Relaxed structures: amorphous SiO2/HfO2 with an oxide layer of 75% Be and 25% Ba

Each slab has the added oxide between SiO2 below and HfO2 above. Learned potentials melted, quenched and relaxed it. DFT then relaxed only its middle, for up to 12 steps.

A slab (Ba2Be6Hf24O104Si24), relaxed in r2SCAN:
160
Lattice="10.5 0 0 0 10.5 0 0 0 28" pbc="T T F"
O 7.792 6.409 5.219
O 9.318 0.576 5.333
O 5.131 6.697 5.327
O 4.4 3.028 5.409
O 6.5 4.325 5.372
O 0.735 9.336 5.357
O 9.634 3.344 5.503
O 1.735 3.892 5.594
O 2.828 7.731 5.616
O 7.236 1.981 5.658
O 10.344 5.91 5.71
Si 6.416 5.857 5.794
Si 8.843 1.992 5.993
Si 5.953 2.95 5.974
O 9.013 8.357 5.973
Si 0.259 4.372 6.114
Si 9.833 9.723 6.069
Si 9.035 6.769 6.175
Si 2.049 9.017 6.214
Si 3.193 3.701 6.322
O 2.794 10.474 6.322
Si 3.943 6.858 6.43
O 3.531 5.275 6.803
O 3.059 2.506 7.445
O 6.294 5.914 7.423
O 9.304 1.963 7.562
O 5.747 2.725 7.563
Si 2.815 0.906 7.674
O 0.318 4.396 7.741
O 8.743 6.346 7.747
O 4.352 7.884 7.666
O 1.593 8.544 7.697
O 9.842 10.011 7.669
Si 10.226 0.905 8.396
O 1.346 0.961 8.365
Si 7.461 5.685 8.525
O 3.918 0.04 8.559
O 7.516 4.09 8.842
O 1.732 6.337 8.929
Si 4.25 8.958 8.895
Si 6.204 3.134 9.035
Si 1.023 4.901 9.145
Si 1.601 7.913 9.165
O 4.91 3.946 9.564
O 5.698 8.871 9.589
O 2.228 3.972 9.755
O 9.717 0.884 9.894
O 6.592 1.843 9.91
O 7.031 6.504 9.854
O 2.975 8.507 9.866
O 0.258 8.286 9.976
O 10.416 5.09 10.313
Si 6.63 7.932 10.53
Si 3.64 3.815 10.556
O 8.076 8.659 10.761
Si 9.636 8.405 11.159
Si 9.678 0.842 11.503
Si 6.676 1.627 11.527
O 3.735 2.469 11.466
O 4.026 4.819 11.8
Si 10.47 5.552 11.899
O 5.722 7.718 11.853
O 10.078 9.785 11.935
O 5.702 0.423 11.999
O 8.202 1.245 11.982
O 0.323 1.826 12.036
O 9.674 7 11.983
O 6.321 3.046 12.224
Ba 2.587 0.384 12.406
O 1.471 5.79 12.442
Be 4.819 3.312 12.485
O 9.835 4.312 12.742
Be 0.333 3.097 12.893
Be 5.862 0.034 13.438
Hf 2.88 4.85 13.54
Si 5.406 7.706 13.458
O 1.61 3.281 13.81
O 3.893 7.133 13.802
O 4.518 3.567 14.036
O 6.692 6.96 14.093
O 5.444 9.206 14.103
Ba 7.533 4.409 14.194
Be 8.014 7.73 14.462
O 6.288 0.967 14.551
O 0.157 1.04 14.658
O 9.102 6.678 14.768
O 8.356 9.243 14.8
O 3.243 1.103 14.853
O 1.123 8.983 15.147
Hf 2.466 7.572 15.348
O 2.513 5.522 15.356
Hf 1.604 2.033 15.545
Hf 4.896 2.114 15.521
Hf 9.997 10.085 15.866
Hf 6.751 9.915 16.011
Si 9.579 6.804 16.264
O 6.559 3.137 16.413
O 0.923 3.661 16.647
O 0.647 6.389 16.585
Be 1.667 5.116 16.688
O 3.549 2.958 16.796
O 3.566 8.029 16.801
O 8.236 0.464 16.902
O 6.791 8.143 16.908
O 9.743 8.261 16.976
O 5.6 0.748 17.078
O 0.617 1.096 17.201
O 8.538 5.828 17.204
Hf 6.96 2.024 17.942
O 2.653 5.482 17.976
Be 9.06 4.638 18.099
Hf 0.37 2.736 18.352
O 5.255 5.68 18.404
O 8.755 3.114 18.489
Hf 3.87 3.91 18.483
Hf 6.925 7.045 18.521
Hf 3.72 7.157 18.586
O 10.401 4.968 18.678
Hf 0.142 6.968 18.737
O 5.54 2.915 19.084
O 1.861 7.926 19.124
O 2.109 3.043 19.171
O 8.829 7.703 19.216
O 5.413 8.164 19.171
O 0.183 1.557 20.8
O 3.68 1.558 20.8
O 7.181 1.559 20.802
O 0.183 6.809 20.792
O 3.684 6.81 20.792
O 7.185 6.81 20.794
O 0.183 4.084 20.99
O 3.68 4.084 20.987
O 7.182 4.086 20.99
O 0.183 9.336 20.99
O 3.688 9.337 20.989
O 7.186 9.338 20.986
Hf 1.931 2.967 21.282
Hf 5.431 2.97 21.279
Hf 8.931 2.969 21.281
Hf 1.935 8.221 21.273
Hf 5.436 8.221 21.273
Hf 8.933 8.221 21.276
Hf 0.184 0.304 22.384
Hf 3.686 0.304 22.383
Hf 7.185 0.305 22.383
Hf 0.184 5.557 22.377
Hf 3.682 5.557 22.375
Hf 7.183 5.557 22.377
O 1.932 6.85 22.745
O 5.433 6.852 22.747
O 8.936 6.851 22.749
O 1.931 1.597 22.758
O 5.428 1.602 22.756
O 8.935 1.6 22.756
O 1.933 4.407 22.807
O 5.431 4.412 22.802
O 8.932 4.41 22.805
O 1.936 9.655 22.803
O 5.438 9.658 22.805
O 8.931 9.656 22.808

A slab (Ba2Be6Hf24O104Si24), relaxed in r2SCAN:
160
Lattice="10.5 0 0 0 10.5 0 0 0 28" pbc="T T F"
O 3.676 7.601 5.126
O 5.307 5.463 5.341
O 3.082 10.198 5.26
O 2.122 2.226 5.422
O 2.661 4.949 5.416
O 0.123 4.007 5.618
O 5.762 9.239 5.633
Si 3.829 6.07 5.723
Si 4.127 9.036 5.805
O 0.396 0.261 5.85
O 7.866 4.524 5.875
O 7.292 7.121 5.866
O 8.358 9.813 5.93
Si 1.979 0.696 5.998
O 8.884 2.026 5.976
Si 1.704 3.715 5.979
Si 6.698 5.622 6.222
Si 9.169 3.607 6.3
Si 7.172 8.71 6.299
Si 9.377 0.523 6.428
O 3.804 6.419 7.306
O 4.008 9.13 7.421
O 2.336 0.606 7.593
O 1.901 3.538 7.582
O 6.119 5.39 7.774
O 9.402 3.874 7.885
O 7.287 8.563 7.933
O 9.405 0.626 8.055
O 8.967 6.445 8.169
Si 3.455 10.267 8.417
Si 4.685 5.792 8.497
Si 9.754 5.168 8.79
O 0.86 5.498 8.842
Si 8.414 7.812 8.843
O 4.608 0.813 8.94
Si 2.069 4.383 8.924
O 3.655 4.689 9.068
O 9.532 8.876 9.212
Si 9.145 10.447 9.463
O 4.958 6.842 9.659
O 2.506 9.814 9.682
O 7.523 0.253 9.774
Si 5.919 0.754 10.033
O 1.749 3.477 10.177
O 9.312 4.712 10.292
O 7.697 7.489 10.296
O 10.394 0.356 10.424
O 6.146 2.261 10.634
Si 1.453 10.406 10.8
Si 4.427 6.687 11.19
O 5.384 10.347 11.282
O 2.109 1.246 11.43
O 2.98 7.249 11.401
Si 1.685 2.778 11.603
O 4.523 5.116 11.575
Si 9.473 4.049 11.766
Si 7.166 7.684 11.809
O 0.109 2.91 11.995
O 5.578 7.46 12.035
O 1.408 9.351 12.007
Si 6.648 2.566 12.157
O 8.019 3.429 12.205
Be 2.33 8.155 12.364
O 7.387 9.157 12.475
O 2.749 3.43 12.639
Si 6.167 10.215 12.723
O 9.969 5.185 12.79
O 7.832 6.579 12.791
Si 4.15 4.224 12.858
O 6.923 1.164 12.968
O 5.469 3.258 13.021
O 10.072 7.892 13.061
Si 9.356 6.536 13.431
O 2.498 8.185 13.912
O 5.207 9.881 13.971
Hf 0.56 9.318 14.089
O 4.099 5.106 14.187
O 10.183 0.56 14.4
O 2.162 0.191 14.73
Be 0.994 1.22 14.895
O 9.167 6.314 15.013
O 1.37 5.444 15.119
Hf 3.584 9.336 15.06
Ba 6.619 5.974 15.243
O 1.011 2.615 15.521
Be 0.702 4.124 15.479
Ba 8.217 1.698 15.798
O 0.415 8.396 15.797
Hf 3.246 5.66 15.92
O 4.336 7.496 15.959
Hf 0.102 6.612 16.485
O 10.348 4.384 16.754
O 4.912 5.022 16.835
O 7.551 4.473 17.119
O 3.228 9.47 17.081
O 8.718 10.094 17.072
O 2.697 3.99 17.296
O 1.939 6.533 17.45
O 6.007 9.758 17.522
O 0.776 0.631 17.565
Hf 1.06 2.648 17.623
O 5.228 2.286 17.903
Hf 4.774 8.128 17.904
Be 7.497 9.752 17.969
O 9.279 6.538 18.086
O 6.591 6.96 18.085
O 9.6 2.331 18.236
Be 3.832 2.91 18.175
Hf 9.084 4.419 18.422
Be 8.058 7.443 18.529
O 2.761 1.768 18.574
Hf 5.909 5.011 18.553
Hf 9.568 0.217 18.743
Hf 2.284 10.309 18.693
O 7.539 0.815 18.908
Hf 5.655 0.722 18.952
Hf 2.535 5.319 18.954
O 4.157 6.59 19
O 0.78 4.126 19.244
O 8.011 8.85 19.18
O 4.117 4.024 19.352
O 0.617 9.402 19.37
O 4.178 9.528 19.367
O 7.453 4.023 19.479
O 2.378 0.027 20.997
O 5.878 0.03 20.992
O 9.369 0.029 20.994
O 2.38 5.279 21.002
O 5.882 5.282 21.003
O 9.371 5.28 21.005
O 2.382 2.75 21.19
O 5.879 2.753 21.196
O 9.377 2.753 21.193
O 2.381 8 21.193
O 5.884 7.999 21.196
O 9.38 8 21.193
Hf 0.63 3.867 21.482
Hf 4.131 3.866 21.484
Hf 7.628 3.87 21.487
Hf 0.629 9.115 21.479
Hf 4.133 9.114 21.477
Hf 7.63 9.116 21.477
Hf 2.38 1.277 22.58
Hf 5.878 1.276 22.58
Hf 9.376 1.279 22.579
Hf 2.381 6.53 22.585
Hf 5.882 6.529 22.59
Hf 9.379 6.53 22.589
O 0.631 2.423 23.003
O 4.127 2.422 23.009
O 7.628 2.425 23.01
O 0.631 5.233 22.957
O 4.13 5.232 22.959
O 7.627 5.233 22.967
O 0.631 7.675 23.008
O 4.131 7.674 23.008
O 7.633 7.678 23.012
O 0.623 10.482 22.95
O 4.132 10.48 22.95
O 7.625 10.483 22.951

A slab (Ba2Be6Hf24O104Si24), relaxed in r2SCAN:
160
Lattice="10.5 0 0 0 10.5 0 0 0 28" pbc="T T F"
O 2.317 4.683 5.096
O 4.77 3.497 5.29
O 10.159 4.002 5.259
O 4.715 6.122 5.367
O 7.372 3.883 5.649
Si 3.841 4.795 5.689
O 1.594 2.268 5.87
Si 1.159 3.825 5.885
O 6.919 7.622 5.901
O 6.469 1.469 6.122
O 2.811 0.039 6.243
Si 6.066 3.047 6.173
Si 8.874 3.632 6.21
O 8.157 9.908 6.243
Si 5.41 7.195 6.377
O 4.389 8.449 6.445
O 8.982 2.022 6.504
O 9.612 7.793 6.657
Si 7.846 0.887 6.8
Si 8.081 8.376 6.785
Si 2.26 1.358 7.019
Si 3.17 9.232 7.136
O 3.602 4.779 7.288
O 1.856 8.238 7.303
O 1.033 4.197 7.472
O 8.996 4.578 7.533
O 5.712 3.369 7.745
O 3.384 2.216 7.831
Si 0.318 7.854 7.778
O 5.585 6.609 7.892
O 1.217 0.791 8.122
Si 4.162 3.597 8.23
O 7.567 8.204 8.344
O 7.768 0.681 8.385
Si 10.361 4.846 8.386
O 3.718 9.927 8.512
O 0.245 6.421 8.552
O 10.392 9.069 8.754
Si 6.402 7.393 9.072
Si 0.431 0.032 9.254
O 9.923 1.209 9.708
O 5.579 0.748 9.764
Si 7.157 1.075 9.807
O 10.134 3.921 9.756
O 4 4.114 9.752
Si 4.642 9.902 9.834
O 5.516 8.505 9.86
O 7.727 2.591 10.011
O 7.13 6.463 10.171
Si 9.34 2.613 10.359
O 1.454 10.118 10.421
O 7.713 0.169 11.079
Si 4.086 4.722 11.298
O 3.983 9.882 11.286
Si 7.099 5.606 11.536
O 5.691 4.885 11.61
O 3.368 6.121 11.614
O 9.363 2.07 11.918
O 8.355 4.604 11.89
Si 1.115 9.57 11.897
O 10.025 9.891 12.085
Si 8.875 0.541 12.204
O 3.628 3.513 12.266
O 1.601 8.135 12.304
Be 3.571 0.282 12.423
Be 2.913 7.293 12.523
O 1.986 0.244 12.798
O 7.48 6.511 12.913
Ba 6.148 9.1 12.872
O 4.534 0.981 13.325
O 0.771 2.615 13.462
Si 8.393 5.165 13.486
O 8.137 0.374 13.639
O 3.738 7.883 13.782
Si 1.272 1.171 14.004
Hf 3.902 2.713 14.027
O 9.888 5.333 14.112
O 7.495 4.301 14.444
O 0.132 0.238 14.599
O 2.588 4.308 14.764
Hf 0.617 3.937 14.897
O 2.448 1.627 15.013
Si 4.425 7.57 15.217
O 5.839 8.424 15.327
O 4.599 5.989 15.409
Hf 8.765 0.886 15.526
O 5.037 3.295 15.609
Be 6.851 3.615 15.603
O 7.173 2.038 15.926
O 9.944 2.567 15.897
Ba 1.054 8.654 16.19
Hf 3.565 4.72 16.535
O 3.748 8.19 16.61
O 7.647 10.123 16.894
O 10.032 0.234 17.041
O 1.383 3.793 16.973
O 2.056 6.227 17.092
O 2.11 0.231 17.218
O 6.963 4.129 17.184
Hf 6.037 8.847 17.342
Hf 5.747 2.21 17.428
O 7.111 6.99 17.369
Hf 0.868 1.801 17.459
O 5.041 0.351 17.603
Be 6.372 5.572 17.834
Be 1.101 5.12 17.927
O 4.087 3.239 18.021
O 4.779 5.81 18.03
O 9.866 5.282 18.252
O 9.807 8.525 18.386
Hf 8.499 3.619 18.622
Hf 3.325 7.061 18.589
Hf 8.822 10.266 18.588
O 9.775 2.032 18.729
Hf 8.626 6.965 18.676
Hf 3.341 10.306 18.659
O 4.66 8.648 18.864
O 7.105 1.999 18.974
O 2.143 1.94 19.134
O 2.099 8.723 19.079
O 7.354 8.85 19.122
Be 2.98 3.439 19.177
O 2.154 5.008 19.161
O 7.329 5.299 19.214
O 3.234 0.026 20.751
O 8.485 0.019 20.759
O 3.232 3.528 20.756
O 8.483 3.525 20.759
O 3.228 7.035 20.754
O 8.48 7.024 20.758
O 0.708 0.027 20.946
O 0.707 3.528 20.947
O 0.703 7.029 20.947
O 5.955 7.026 20.95
O 5.96 0.026 20.952
O 5.959 3.526 20.953
Hf 1.825 1.777 21.237
Hf 7.075 1.775 21.245
Hf 1.821 5.28 21.238
Hf 7.071 5.278 21.244
Hf 1.824 8.778 21.235
Hf 7.073 8.776 21.243
Hf 4.487 0.025 22.337
Hf 9.742 0.023 22.339
Hf 4.487 3.525 22.34
Hf 9.739 3.525 22.34
Hf 4.484 7.027 22.338
Hf 9.737 7.026 22.34
O 3.196 1.778 22.708
O 8.448 1.778 22.715
O 3.192 5.282 22.709
O 8.446 5.278 22.713
O 3.195 8.782 22.709
O 8.446 8.775 22.716
O 0.388 1.775 22.76
O 5.636 1.775 22.766
O 0.386 5.277 22.763
O 5.633 5.277 22.766
O 0.388 8.776 22.762
O 5.635 8.774 22.765

A slab (Ba2Be6Hf24O104Si24), relaxed in r2SCAN:
160
Lattice="10.5 0 0 0 10.5 0 0 0 28" pbc="T T F"
O 1.498 8.148 5.169
O 4.139 8.991 5.298
O 9.318 9.075 5.27
O 6.758 9.815 5.538
O 3.448 6.298 5.588
Si 2.994 7.885 5.772
Si 0.307 8.926 5.96
O 0.81 10.486 6.063
Si 5.265 9.789 6.224
Si 8.231 9.89 6.197
O 5.073 0.924 6.399
O 8.931 0.849 6.588
O 4.364 3.748 6.629
O 0.397 2.699 6.841
Si 3.603 5.219 6.849
Si 0.012 1.104 6.951
Si 4.455 2.186 7.236
O 2.082 4.79 7.28
O 2.952 1.601 7.434
O 2.825 8.132 7.379
O 10.45 8.149 7.378
O 5.263 8.869 7.602
O 8.076 9.159 7.63
Si 1.056 3.74 7.949
O 4.382 6.175 7.957
O 8.307 6.559 8.049
Si 4.171 7.804 8.238
Si 9.045 8.014 8.207
O 0.596 0.721 8.449
O 5.297 2.321 8.635
O 6.665 4.502 8.75
Si 2.056 1.378 8.767
O 10.365 4.466 8.756
O 1.795 2.943 9.173
Si 7.501 5.801 9.267
Si 6.341 3.111 9.561
O 2.848 0.475 9.761
O 9.019 8.425 9.782
O 4.157 7.917 9.852
O 7.666 2.23 9.99
O 6.504 6.816 10.02
Si 10.029 4.603 10.327
O 8.547 5.259 10.401
O 10.018 3.069 10.911
Si 5.156 7.119 10.887
O 5.577 3.343 10.971
O 9.247 0.346 11.131
Si 8.802 1.989 11.148
O 0.518 5.674 11.101
Si 9.334 9.189 11.161
O 4.455 5.693 11.315
O 0.271 8.486 11.497
Ba 2.836 0.605 12.021
Si 4.853 4.306 12.029
Si 0.48 6.96 12.104
O 5.476 7.954 12.198
O 8.371 8.708 12.431
O 8.316 2.326 12.643
O 3.548 3.475 12.585
O 1.856 7.206 12.907
O 9.796 6.678 13.177
O 5.87 4.519 13.284
Be 4.881 7.906 13.615
O 3.617 8.95 13.572
Si 8.574 7.598 13.686
O 1.514 2.29 13.762
Ba 7.333 0.23 13.937
O 4.626 0.793 13.927
Be 9.089 2.736 13.938
O 7.267 6.684 13.937
Si 2.631 3.48 13.954
Si 2.171 8.352 14.005
O 1.245 9.682 14.033
O 2.236 4.931 14.443
Si 6.05 5.703 14.386
O 4.625 6.516 14.389
Be 4.504 9.907 14.415
O 9.375 4.08 14.613
O 9.434 1.413 14.741
Be 4.759 1.945 14.868
Hf 0.723 0.898 15.047
O 8.91 8.451 15.023
O 5.606 8.975 14.969
O 3.518 2.854 15.218
Be 3.165 6.018 15.183
O 2.477 7.61 15.419
O 6.148 2.169 15.463
O 6.287 5.125 15.868
Si 9.494 4.67 16.062
O 8.952 6.131 16.522
O 1.028 2.074 16.643
O 3.397 5.323 16.649
O 0.904 10.073 16.724
O 7.694 10.035 16.812
Hf 6.192 3.409 16.9
O 0.457 4.615 16.874
O 4.146 10.358 16.939
O 8.344 3.785 17.044
Hf 5.816 9.014 16.97
Hf 2.445 3.461 17.1
Hf 9.164 8.351 17.089
O 0.571 7.626 17.171
Hf 2.386 8.569 17.349
O 4.396 7.719 17.547
O 4.358 2.95 17.61
O 7.191 7.617 17.603
Be 9.268 3.287 18.193
Hf 0.81 0.766 18.382
O 6.428 1.973 18.397
Hf 7.836 5.881 18.366
Hf 4.021 5.951 18.417
Hf 7.845 0.57 18.512
Hf 4.36 1.086 18.513
O 9.482 1.845 18.5
Hf 0.595 6.061 18.471
O 2.458 1.913 18.646
O 5.962 4.989 18.714
O 2.35 7.115 18.779
O 9.504 9.782 18.799
O 2.372 4.604 18.883
O 9.358 7.101 18.874
O 2.345 9.856 18.935
O 5.954 9.978 18.897
O 9.489 4.556 19.013
O 0.706 0.536 20.578
O 4.191 0.528 20.572
O 7.71 0.53 20.578
O 0.707 5.785 20.573
O 4.207 5.781 20.576
O 7.689 5.784 20.578
O 0.701 3.262 20.775
O 4.2 3.252 20.759
O 7.695 3.258 20.765
O 0.706 8.508 20.765
O 4.204 8.504 20.767
O 7.707 8.508 20.775
Hf 2.454 4.375 21.056
Hf 5.946 4.377 21.06
Hf 9.448 4.373 21.058
Hf 2.454 9.626 21.058
Hf 5.953 9.619 21.057
Hf 9.457 9.627 21.064
Hf 0.702 1.789 22.162
Hf 4.198 1.788 22.154
Hf 7.698 1.791 22.156
Hf 0.706 7.041 22.156
Hf 4.203 7.037 22.16
Hf 7.702 7.037 22.162
O 2.45 0.497 22.534
O 5.948 0.497 22.52
O 9.456 0.499 22.535
O 2.455 5.748 22.528
O 5.948 5.745 22.538
O 9.451 5.748 22.524
O 2.455 2.94 22.584
O 5.945 2.938 22.584
O 9.444 2.938 22.584
O 2.453 8.19 22.586
O 5.952 8.187 22.587
O 9.458 8.188 22.587

A slab (Ba2Be6Hf24O104Si24), relaxed in r2SCAN:
160
Lattice="10.5 0 0 0 10.5 0 0 0 28" pbc="T T F"
O 9.98 6.447 5.083
O 8.835 9.25 5.104
O 1.002 4.284 5.429
O 8.344 1.584 5.51
Si 9.176 7.733 5.721
O 3.7 4.014 5.846
O 8.813 4.104 5.824
O 4.013 0.08 5.885
O 2.123 1.965 5.95
Si 10.143 5.045 5.923
O 7.734 7.048 5.913
O 5.351 8.254 5.877
Si 8.335 0.041 6.032
O 6.27 3.27 6.095
Si 7.845 2.907 6.346
Si 2.203 3.553 6.255
O 1.362 9.98 6.308
O 6.756 10.362 6.372
Si 2.582 0.539 6.537
O 5.545 5.747 6.465
Si 5.262 9.753 6.501
Si 6.294 7.138 6.594
Si 5.084 4.227 6.663
O 10.095 8.07 7.018
O 9.394 0.018 7.288
Si 0.196 9.522 7.373
O 10.331 5.324 7.526
O 1.98 3.914 7.843
O 7.871 2.614 7.961
O 2.798 0.661 8.136
O 6.611 7.559 8.142
O 4.989 9.603 8.088
O 4.756 4.007 8.232
Si 0.583 4.335 8.572
O 10.26 2.956 8.745
O 0.914 9.46 8.822
Si 5.892 8.701 9.104
Si 8.748 2.719 9.273
Si 2.185 10.333 9.393
Si 4.918 3.477 9.777
O 6.7 9.889 9.868
O 8.483 1.312 9.999
O 5.875 2.093 9.95
O 0.804 5.093 10.018
O 8.212 3.939 10.152
O 5.127 7.719 10.186
O 3.431 2.986 10.284
Si 6.947 0.921 10.402
O 1.583 1.029 10.354
O 3.033 9.363 10.353
O 5.331 4.831 10.514
Be 5.905 6.254 10.468
O 7.38 6.392 10.821
Be 3.869 8.212 11.025
Si 2.34 2.233 11.169
Si 7.973 5.015 11.351
Si 0.546 4.778 11.614
O 1.138 3.232 11.738
O 7.113 0.812 11.994
O 9.492 5.082 11.973
O 3.554 7.605 12.388
O 2.887 1.501 12.499
Ba 1.247 9.746 12.531
O 7.101 4.481 12.591
O 5.157 2.749 12.89
O 1.158 5.544 12.912
Be 4.283 1.615 13.311
Si 5.715 4.144 13.344
O 4.465 5.21 13.305
O 5.145 0.049 13.412
Si 6.817 0.07 13.362
O 7.444 9.088 13.529
Si 4.016 6.733 13.692
O 10.462 0.814 14.146
O 5.363 7.349 14.386
O 0.739 8.208 14.443
Ba 1.661 2.774 14.469
Hf 0.223 6.353 14.568
O 7.465 0.843 14.651
O 3.039 9.445 14.74
O 2.771 6.721 14.801
O 3.849 1.443 14.912
O 6.271 4.12 14.898
Be 2.234 8.184 14.93
Si 4.311 10.39 14.899
O 8.69 6.668 15.011
Hf 7.048 7.968 15.122
O 10.299 4.568 15.61
Hf 9.379 0.495 15.65
O 5.519 9.874 15.854
Be 6.843 0.221 16.08
Si 5.947 4.408 16.413
O 7.936 9.467 16.381
O 4.973 5.652 16.612
O 10.309 2.028 16.739
Be 10.151 3.551 16.716
O 0.15 6.989 16.795
O 0.168 9.955 16.92
O 7.482 1.306 17.039
Hf 8.894 6.006 17.057
O 7.256 7.194 17.127
O 5.278 3.173 17.221
O 7.429 4.387 17.255
O 3.212 8.119 17.5
O 3.509 0.725 17.704
Hf 3.782 6.304 18.024
O 2.807 4.349 18.111
O 10.047 4.374 18.073
Hf 3.797 2.484 18.41
Hf 7.23 2.573 18.402
Hf 0.351 8.271 18.387
Hf 0.181 0.743 18.48
Hf 7.499 8.711 18.471
Hf 3.763 9.546 18.701
O 5.763 9.551 18.728
O 9.097 7.042 18.942
O 9.292 9.634 18.907
O 9.018 1.851 19.146
O 1.716 2.211 19.068
O 1.742 6.492 19.11
O 1.626 9.778 19.056
O 5.53 1.832 19.208
Hf 1.086 4.416 19.183
O 5.241 6.79 19.155
O 0.211 3.076 20.716
O 3.709 3.075 20.719
O 7.214 3.079 20.721
O 0.215 8.325 20.728
O 3.724 8.329 20.727
O 7.22 8.33 20.731
O 0.216 0.551 20.91
O 3.715 0.552 20.916
O 7.216 0.556 20.923
O 0.215 5.804 20.914
O 3.715 5.805 20.914
O 7.215 5.806 20.921
Hf 1.964 1.67 21.201
Hf 5.464 1.671 21.207
Hf 8.967 1.671 21.204
Hf 1.966 6.921 21.209
Hf 5.467 6.922 21.213
Hf 8.967 6.924 21.214
Hf 0.213 4.334 22.299
Hf 3.712 4.335 22.3
Hf 7.214 4.336 22.305
Hf 0.217 9.589 22.306
Hf 3.717 9.587 22.308
Hf 7.217 9.588 22.312
O 1.964 0.238 22.732
O 5.464 0.238 22.736
O 8.97 0.239 22.733
O 1.962 3.045 22.669
O 5.463 3.045 22.674
O 8.964 3.046 22.673
O 1.964 5.485 22.73
O 5.461 5.484 22.736
O 8.966 5.486 22.734
O 1.969 8.296 22.678
O 5.467 8.298 22.683
O 8.967 8.297 22.686

A slab (Ba2Be6Hf24O104Si24), relaxed in r2SCAN:
160
Lattice="10.5 0 0 0 10.5 0 0 0 28" pbc="T T F"
O 6.786 10.088 5.163
O 1.712 0.873 5.292
O 9.535 0.22 5.368
O 4.285 0.281 5.356
O 4.627 8.132 5.423
O 7.779 2.079 5.723
O 3.583 2.873 5.715
O 4.343 5.45 5.67
O 2.183 6.984 5.738
Si 5.308 9.598 5.774
Si 8.001 0.454 5.901
Si 3.167 1.306 5.924
O 9.868 6.897 6.047
Si 0.483 0.132 6.103
Si 3.774 6.914 6.134
O 8.024 4.979 6.314
O 0.832 9.074 6.377
Si 4.42 4.039 6.498
Si 0.841 7.464 6.526
Si 7.532 3.424 6.646
O 5.934 3.531 6.705
Si 8.569 6.41 6.937
O 7.524 7.674 7.179
O 5.565 9.463 7.371
O 7.997 10.326 7.43
O 0.487 0.898 7.55
O 3.092 1.121 7.529
O 3.866 6.94 7.779
Si 7.041 9.083 7.932
O 8.294 2.97 7.998
O 3.903 4.361 8.012
O 1.005 6.893 8.05
O 9.058 6.115 8.447
Si 1.804 0.98 8.495
O 0.352 4.416 8.809
Si 3.947 5.738 8.885
Si 0.052 5.993 8.98
O 1.688 2.349 9.328
O 7.221 8.945 9.484
Si 8.117 2.615 9.56
O 5.333 5.966 9.673
O 2.163 10.437 9.708
O 7.095 1.357 9.813
Si 0.517 3.244 9.898
O 2.78 5.66 10.009
O 9.64 2.412 10.141
O 7.466 3.825 10.415
O 0.351 6.372 10.532
O 4.521 0.705 10.71
Si 6.08 0.95 11.043
Si 2.958 0.269 11.134
Si 1.623 5.551 11.137
Si 7.435 8.748 11.059
Si 5.577 6.342 11.241
O 1.105 3.981 11.262
O 6.901 7.26 11.375
O 8.968 8.726 11.561
O 6.634 10.052 11.693
O 4.395 7.195 11.827
Si 6.851 3.742 11.924
O 5.729 4.911 12.019
O 2.358 1.415 12.069
O 6.262 2.196 12.122
Be 3.226 7.968 12.144
O 2.978 9.424 12.062
O 2.091 6.204 12.558
Be 1.924 2.74 12.736
O 7.974 4.039 13.024
O 2.973 3.788 13.203
Si 9.243 8.424 13.17
O 9.384 6.857 13.57
O 10.424 9.416 13.615
O 0.65 2.747 13.713
Si 2.761 5.238 13.813
O 7.924 9.047 13.894
O 6.614 6.761 14.106
Be 6.678 8.267 14.279
Hf 8.218 5.48 14.412
Ba 9.01 1.006 14.478
O 3.999 5.95 14.459
Ba 3.936 0.189 14.627
Be 5.487 5.803 14.554
Be 1.002 9.607 14.649
Si 0.535 3.72 14.956
O 1.5 5.107 14.953
O 6.326 4.642 15.249
O 1.967 8.565 15.164
O 9.517 4.138 15.262
O 5.767 8.947 15.299
O 1.076 0.498 15.369
O 1.059 3.207 16.435
O 8.262 6.099 16.641
O 3.383 2.295 16.829
O 8.398 9.853 16.756
Hf 1.581 1.21 17.134
O 2.947 6.532 17.128
Hf 1.886 8.366 17.105
Hf 6.638 8.815 17.053
O 3.106 10.105 17.054
Hf 6.605 4.896 17.169
O 5.853 6.804 17.23
O 5.936 0.173 17.345
Hf 1.425 5.118 17.33
O 7.272 2.869 17.367
O 0.395 6.913 17.522
O 0.612 9.742 17.884
O 10.179 1.587 17.986
Be 6.569 1.479 18.076
O 10.235 4.614 18.369
O 4.998 4.732 18.395
Hf 9.139 6.437 18.41
Hf 9.279 10.173 18.456
Hf 3.89 3.034 18.564
Hf 8.924 3.031 18.553
Hf 4.309 6.792 18.573
Hf 4.296 10.356 18.637
O 5.324 8.608 18.719
O 8.225 8.279 18.847
O 2.442 4.594 18.949
O 5.272 1.677 19.003
O 7.809 4.895 19.002
O 2.811 8.284 19.03
O 7.882 1.197 19.061
O 2.587 1.316 19.066
O 3.818 3.061 20.673
O 9.069 3.057 20.669
O 3.819 6.559 20.671
O 9.068 6.556 20.67
O 3.818 10.058 20.672
O 9.068 10.055 20.67
O 1.29 3.057 20.868
O 6.541 3.056 20.867
O 1.291 6.559 20.866
O 6.539 6.556 20.865
O 1.29 10.059 20.867
O 6.539 10.057 20.865
Hf 2.403 1.308 21.156
Hf 7.653 1.306 21.152
Hf 2.403 4.81 21.156
Hf 7.654 4.806 21.152
Hf 2.404 8.309 21.155
Hf 7.653 8.307 21.152
Hf 5.068 3.057 22.257
Hf 10.316 3.056 22.256
Hf 5.067 6.556 22.256
Hf 10.316 6.556 22.255
Hf 5.067 10.056 22.256
Hf 10.317 10.056 22.256
O 3.769 1.31 22.63
O 9.018 1.309 22.627
O 3.769 4.813 22.631
O 9.019 4.808 22.628
O 3.77 8.309 22.631
O 9.019 8.307 22.627
O 0.961 1.306 22.68
O 6.211 1.306 22.678
O 0.96 4.807 22.678
O 6.211 4.806 22.677
O 0.961 8.307 22.679
O 6.212 8.306 22.675
